Relaxed point defects in HfBa2O4 (I4/mmm)

Each is one defect in a periodic cell, named by the atoms that it adds and removes. Nearby atoms may have rearranged, and its site needn't be the most stable one. Unless it was free, the lattice is the bulk crystal's, which may come from another functional.

One interstitial H atom (Ba18HHf9O36, charge +1), loosely relaxed in r2SCAN:
64
Lattice="-6.2492 -6.2492 -6.7408 -6.2492 6.2492 -6.7408 6.2492 -6.2492 -6.7408" pbc="T T T"
H -5.376 -6.25 -18.075
O -8.319 -4.167 -15.565
O -4.175 -4.17 -15.568
Ba -2.095 -6.252 -15.472
Ba -6.263 -2.085 -15.462
Ba -2.109 -2.113 -15.473
Ba -6.246 -6.25 -15.358
O -2.083 -8.339 -13.481
O -4.173 -6.251 -13.463
O -6.248 -4.17 -13.463
Hf -4.163 -4.165 -13.472
O -2.084 -4.163 -13.481
O -8.347 -2.087 -13.469
O -4.164 -2.083 -13.492
Hf -8.352 -0.001 -13.448
O -2.061 -0.001 -13.448
O -10.466 -0.001 -13.257
Ba -2.1 -10.383 -11.499
Ba -2.088 -6.252 -11.482
Ba -6.242 -6.25 -11.501
Ba -6.24 -2.072 -11.488
Ba -2.101 -2.115 -11.502
O -4.144 -8.345 -11.389
O 0.018 -8.33 -11.398
O -4.143 -4.154 -11.39
O 0.017 -4.168 -11.397
O -8.257 0.001 -11.374
O -4.178 0 -11.405
O -0.091 -0.002 -11.311
O -6.195 -6.251 -8.854
O -2.204 -6.251 -8.79
O 2.121 -6.252 -8.83
O -6.251 -2.109 -8.829
O -2.069 -2.087 -8.826
O 2.073 -2.085 -8.826
O -6.252 2.103 -8.828
Ba -0.011 -4.168 -8.721
Ba -4.131 -4.135 -8.743
Ba 4.139 -4.139 -8.732
Ba -4.177 -0.002 -8.735
Ba -4.131 4.131 -8.743
O -0.012 -6.251 -6.773
Hf 2.077 -6.251 -6.751
Hf -6.253 -2.079 -6.752
O -4.163 -2.068 -6.751
O -6.261 -0.002 -6.754
Hf -6.254 2.076 -6.751
O -6.246 -4.182 -6.738
O -2.097 -4.164 -6.73
O 2.085 -4.168 -6.749
Hf -2.075 -2.079 -6.747
O 0.001 -2.081 -6.723
Hf 2.087 -2.087 -6.73
O -2.062 -0.001 -6.74
O -4.163 2.066 -6.75
Hf -2.076 2.077 -6.746
O -6.246 4.179 -6.739
Ba -4.168 0 -4.758
Ba 0.009 -4.179 -4.747
Ba -4.097 -4.012 -4.748
Ba -4.1 4.011 -4.746
O -2.115 -2.092 -4.65
O -2.115 2.092 -4.649
Hf -0.009 -0.002 -0.142

One interstitial H atom (Ba18HHf9O36, atomic moments summing to 0.4 μB), loosely relaxed in r2SCAN:
64
Lattice="-6.2492 -6.2492 -6.7408 -6.2492 6.2492 -6.7408 6.2492 -6.2492 -6.7408" pbc="T T T"
H -5.48 -6.252 -17.742
O -8.32 -4.167 -15.565
Ba -2.174 -6.251 -15.532
O -4.153 -4.028 -15.533
Ba -10.39 -2.1 -15.474
Ba -6.237 -2.099 -15.47
Ba -2.108 -2.109 -15.476
Ba -6.239 -6.25 -15.394
O -2.082 -8.327 -13.481
O -4.173 -6.25 -13.515
O -6.248 -4.184 -13.466
Hf -4.162 -4.155 -13.469
O -2.082 -4.174 -13.48
O -8.337 -2.087 -13.483
Hf -8.332 -0.002 -13.476
O -4.164 -2.076 -13.435
O -10.436 -0.001 -13.369
Ba -2.089 -10.401 -11.498
Ba -6.237 -6.25 -11.492
Ba -2.089 -6.249 -11.501
Ba -6.252 -2.071 -11.493
Ba -2.089 -2.102 -11.498
O -4.148 -8.321 -11.383
O 0.007 -8.324 -11.403
O -8.337 -4.156 -11.391
O -4.148 -4.177 -11.383
O 0.009 -4.173 -11.403
O -8.154 0.001 -11.417
O -4.171 0 -11.391
O -0.216 -0.003 -11.382
O -6.204 -6.25 -8.855
O -2.143 -6.253 -8.822
O 2.112 -6.251 -8.832
O 2.092 -2.223 -8.793
O -6.249 -2.103 -8.836
O -2.07 -2.085 -8.825
O -6.25 2.096 -8.836
Ba -4.14 -4.152 -8.734
Ba 0.011 -4.154 -8.729
Ba 4.141 -4.143 -8.734
Ba -4.17 -0.002 -8.726
O 0.007 -6.251 -6.815
O 4.18 -6.251 -6.767
Hf -6.252 -2.08 -6.755
O -4.165 -2.068 -6.761
O -6.254 -0.001 -6.756
Hf -6.252 2.077 -6.756
O -4.165 2.065 -6.761
Hf 2.085 -6.25 -6.741
O -6.243 -4.178 -6.744
O -2.087 -4.165 -6.744
O 2.086 -4.175 -6.695
Hf -2.084 -2.084 -6.74
O 0.001 -2.067 -6.725
Hf 2.087 -2.096 -6.729
O -2.083 -0.001 -6.716
Hf -2.084 2.081 -6.74
O -6.244 4.175 -6.746
Ba -0.002 -4.18 -4.753
Ba -4.174 -0.002 -4.764
Ba -4.112 -4.108 -4.723
O -2.087 -2.093 -4.65
Ba -4.114 4.107 -4.722
Hf 0.002 -0.001 -0.119

One interstitial H atom (Ba48HHf24O96, charge -1), relaxed in r2SCAN:
169
Lattice="-12.4983 8.3322 0 -12.4983 -8.3322 0 0 8.3322 13.4817" pbc="T T T"
O -12.497 -6.248 0
O -18.739 -4.166 0.002
Hf -16.663 -4.166 0.001
O -14.581 -4.166 0.004
Hf -12.499 -4.166 0.001
O -10.423 -4.166 0.001
O -16.665 -2.084 0
O -12.497 -2.084 0
Hf -16.659 0.004 0.002
Hf -12.502 0.004 0.003
Hf -4.161 -0.003 0.002
O -4.167 2.085 0
Hf -16.68 4.167 0.006
Hf -12.481 4.167 0.007
Hf -12.502 8.329 0.003
O -14.581 4.167 0.08
Ba -18.747 -2.08 1.981
Ba -14.581 -2.074 1.989
Ba -10.414 -2.08 1.981
Ba -6.257 -2.091 1.979
Ba -22.912 2.082 1.981
Ba -18.755 2.092 1.979
Ba -14.581 2.106 2.044
Ba -10.406 2.092 1.979
Ba -6.249 2.082 1.981
Ba -2.083 2.076 1.989
O -16.927 4.167 2.039
O -12.233 4.166 2.04
Ba -14.581 6.227 2.045
Ba -10.406 6.241 1.979
O -16.657 -4.166 2.095
O -12.504 -4.166 2.095
O -8.325 -4.166 2.071
O -20.83 0 2.081
O -16.674 -0.011 2.087
O -12.487 -0.011 2.087
O -8.331 0 2.081
O -4.176 0.012 2.087
O -8.339 4.167 2.071
O -12.487 8.344 2.087
H -14.581 4.166 3.368
O -10.404 -2.097 4.649
O -22.903 2.099 4.649
O -18.754 2.074 4.649
O -10.407 2.075 4.65
O -6.258 2.099 4.649
O -6.258 6.234 4.649
O -18.754 6.26 4.649
O -10.408 6.259 4.65
O -14.581 -2.077 4.667
O -14.581 1.82 4.7
O -2.083 2.078 4.667
Ba -20.825 4.167 4.747
Ba -16.64 4.167 4.694
Ba -12.521 4.166 4.694
Ba -8.337 4.167 4.748
O -14.581 6.512 4.7
Ba -12.498 -4.166 4.762
Ba -16.654 -0.007 4.758
Ba -12.507 -0.008 4.758
Ba -8.332 0.001 4.751
Ba -4.165 4.167 4.762
Ba -16.654 8.34 4.758
Ba -12.508 8.341 4.758
Ba -8.332 8.333 4.751
O -12.496 -2.088 6.747
Hf -10.412 -2.083 6.74
O -10.416 -0.001 6.739
O -6.248 0.003 6.739
O -20.829 2.08 6.739
Hf -18.742 2.086 6.733
O -16.665 2.088 6.745
Hf -14.581 2.07 6.734
O -12.497 2.088 6.745
Hf -10.42 2.087 6.734
O -8.333 2.079 6.739
Hf -6.252 2.085 6.74
O -4.167 2.09 6.748
O -22.908 4.167 6.743
O -14.581 4.167 6.66
O -6.255 4.167 6.744
O -2.082 4.167 6.744
Hf -18.742 6.247 6.733
O -16.665 6.246 6.746
O -12.497 6.246 6.745
Hf -10.42 6.247 6.734
Hf -6.252 6.249 6.74
O -4.168 6.244 6.748
O -20.829 6.254 6.739
Hf -14.581 6.264 6.734
O -8.333 6.254 6.739
O -10.416 8.335 6.739
O -6.248 8.331 6.739
O -12.496 10.422 6.747
Hf -10.412 10.417 6.74
Hf -14.581 -2.084 6.762
O -14.581 -0.019 6.846
O -18.766 4.167 6.753
O -10.396 4.167 6.755
O -14.581 8.353 6.845
Hf -14.581 10.417 6.762
Ba -16.668 0.004 8.731
Ba -12.493 0.004 8.732
Ba -8.332 0.001 8.719
Ba -20.82 4.167 8.72
Ba -16.654 4.167 8.714
Ba -12.509 4.167 8.714
Ba -8.341 4.167 8.721
Ba -4.162 4.167 8.736
Ba -16.668 8.331 8.731
Ba -12.493 8.331 8.732
Ba -8.332 8.333 8.719
Ba -12.501 12.499 8.737
O -18.745 2.074 8.827
O -14.581 2.115 8.837
O -10.417 2.073 8.828
O -6.254 2.083 8.83
O -14.581 6.218 8.837
O -22.907 6.25 8.83
O -18.745 6.26 8.827
O -10.417 6.26 8.828
O -6.254 6.251 8.83
O -10.409 10.415 8.83
O -2.082 6.206 8.852
O -14.58 10.46 8.852
O -12.495 0.003 11.39
O -16.658 4.167 11.391
O -12.503 4.167 11.391
O -8.387 4.166 11.37
O -20.83 8.333 11.382
O -16.665 8.33 11.389
O -12.495 8.33 11.39
O -8.332 8.333 11.382
O -4.167 8.335 11.39
O -16.639 12.499 11.388
O -12.523 12.499 11.388
O -8.274 12.499 11.369
Ba -14.581 2.084 11.495
Ba -10.422 2.083 11.489
Ba -18.739 6.249 11.489
Ba -14.581 6.248 11.495
Ba -10.422 6.249 11.489
Ba -2.082 6.237 11.51
Ba -22.915 6.256 11.49
Ba -6.246 6.256 11.489
Ba -18.744 10.409 11.489
Ba -14.58 10.428 11.51
Ba -10.417 10.409 11.49
Ba -6.241 10.416 11.489
O -6.272 4.166 13.374
O -10.39 12.499 13.374
Hf -8.337 4.167 13.459
O -20.822 6.251 13.468
O -8.339 6.25 13.467
O -4.162 6.252 13.477
O -22.913 8.331 13.472
Hf -20.83 8.333 13.474
O -18.747 8.334 13.472
O -14.581 8.312 13.468
O -10.414 8.334 13.472
Hf -8.331 8.333 13.474
O -6.248 8.332 13.472
O -2.083 8.353 13.469
O -20.837 10.415 13.467
O -16.66 10.414 13.476
O -12.502 10.414 13.477
O -8.323 10.415 13.468
Hf -8.326 12.499 13.459
O -12.501 14.584 13.478
